Relaxed surfaces of As3Se2 (R-3m)

Miller indices refer to the conventional cell with roughly a = 3.7 Å, c = 27.6 Å. A slab's termination, or an adsorbate's site, needn't be the most stable one. Unless it was free, the lattice is the bulk crystal's, which may come from another functional.

A (11-23) slab (18 As and 12 Se atoms), relaxed in r2SCAN+rVV10 with the first 12 atoms held:
30
Lattice="6.3945 0 0 -1.0658 9.3527 0 0 0 24.2049" pbc="T T F"
Se 2.132 2.392 10.016
Se 0 5.139 10.569
As 4.263 6.666 10.877
As 2.132 8.26 11.198
As 1.066 0.5 11.518
Se 5.329 2.028 11.826
Se 3.197 4.774 12.379
As 1.066 6.302 12.686
As 5.329 7.895 13.007
As 4.263 0.136 13.328
Se 2.132 1.664 13.636
Se 0 4.41 14.189
Se 0.913 6.55 5.691
As 5.374 7.894 6.068
Se 4.278 6.048 7.158
As 2.113 9.085 7.442
As 0.917 2.119 7.802
As 2.084 6.675 7.871
Se 5.12 2.787 8.214
As -0.211 9.021 8.199
As 4.047 0.873 9.563
As 4.479 5.929 14.642
Se 3.406 4.015 15.991
As 1.277 7.134 16.006
As 0.048 0.128 16.334
As 1.214 4.684 16.403
As 5.347 7.07 16.763
Se 4.248 0.754 17.047
As 2.087 8.261 18.137
Se 1.218 0.252 18.514

A (11-23) slab (36 As and 24 Se atoms), relaxed in r2SCAN+rVV10 with the first 22 atoms held:
60
Lattice="9.4133 0 0 1.448 12.7069 0 0 0 24.7578" pbc="T T F"
As 8.689 0.082 10.569
As 9.413 6.436 10.569
As 1.1 2.02 10.89
As 1.824 8.373 10.89
Se 2.86 3.965 11.198
Se 3.584 10.318 11.198
Se 5.83 5.772 11.751
Se 6.554 12.125 11.751
As 6.865 1.363 12.058
As 7.589 7.716 12.058
As 8.689 3.3 12.379
As 9.413 9.654 12.379
As 1.1 5.238 12.7
As 1.824 11.591 12.7
Se 2.136 0.829 13.007
Se 2.86 7.183 13.007
Se 5.106 2.636 13.56
Se 5.83 8.99 13.56
As 6.865 4.581 13.868
As 7.589 10.934 13.868
As 7.965 0.165 14.189
As 8.689 6.518 14.189
As 2.063 2.005 7.386
Se 3.484 3.905 7.504
As 3.132 8.293 7.517
Se 4.775 10.114 7.52
As 1.623 11.45 7.469
Se 7.584 11.689 8.05
As 7.966 0.486 8.223
Se 6.566 5.547 8.156
As 10.438 9.326 8.369
As 8.06 7.36 8.561
As 9.643 3.074 8.658
As 1.835 4.895 9.142
As 3.533 11.471 9.053
Se 3.267 0.838 9.255
Se 3.708 7.184 9.552
Se 5.833 2.478 10.024
Se 6.62 8.794 9.982
As 7.271 4.423 10.234
As 8.293 10.895 10.412
As 0.397 2.06 14.346
As 1.419 8.531 14.524
Se 2.856 10.477 14.733
Se 2.069 4.16 14.776
Se 4.981 5.77 15.206
Se 5.422 12.116 15.503
As 6.854 8.06 15.616
As 5.156 1.483 15.705
As 8.46 9.881 16.1
As 10.042 5.594 16.197
As 7.665 3.628 16.389
As 10.137 12.468 16.535
Se 2.123 7.407 16.601
Se 1.106 1.266 16.708
Se 3.914 2.84 17.238
As 5.557 4.662 17.24
As 7.066 1.504 17.289
Se 5.205 9.05 17.254
As 6.626 10.949 17.371

A (01-12) slab (30 As and 20 Se atoms), relaxed in r2SCAN+rVV10 with the first 22 atoms held:
50
Lattice="3.6919 0 0 0 18.8265 0 0 0 29.4711" pbc="T T F"
As 0 7.965 11.823
As 0 17.379 11.823
As 1.846 6.141 12.493
As 1.846 15.554 12.493
Se 0 4.382 13.178
Se 0 13.795 13.178
Se 1.846 1.412 13.582
Se 1.846 10.825 13.582
As 0 9.066 14.267
As 0 18.479 14.267
As 1.846 7.241 14.937
As 1.846 16.655 14.937
As 0 5.417 15.607
As 0 14.83 15.607
Se 1.846 3.658 16.293
Se 1.846 13.071 16.293
Se 0 0.688 16.696
Se 0 10.101 16.696
As 1.846 8.342 17.382
As 1.846 17.755 17.382
As 0 6.517 18.052
As 0 15.931 18.052
Se 0 5.724 6.896
Se 1.846 4.187 7.032
Se 1.846 12.286 7.011
As 0 10.909 7.882
As 0 1.46 8.292
As 1.846 18.651 8.369
As 1.846 8.492 8.571
As 0 6.968 9.424
As 0 16.427 9.489
Se 1.846 14.765 9.736
Se 0 11.545 10.232
Se 1.846 5.069 10.27
Se 0 2.221 10.599
As 1.846 9.641 10.907
As 1.846 0.372 11.138
As 1.846 4.724 18.755
As 1.846 14.161 18.887
Se 0 2.883 19.307
Se 0 12.273 19.554
Se 1.846 18.752 19.66
Se 1.846 9.182 20.068
As 0 7.523 20.372
As 0 16.749 20.413
As 1.846 15.264 21.259
As 1.846 5.344 21.419
As 0 3.705 21.599
As 0 12.891 21.921
Se 1.846 11.514 22.797
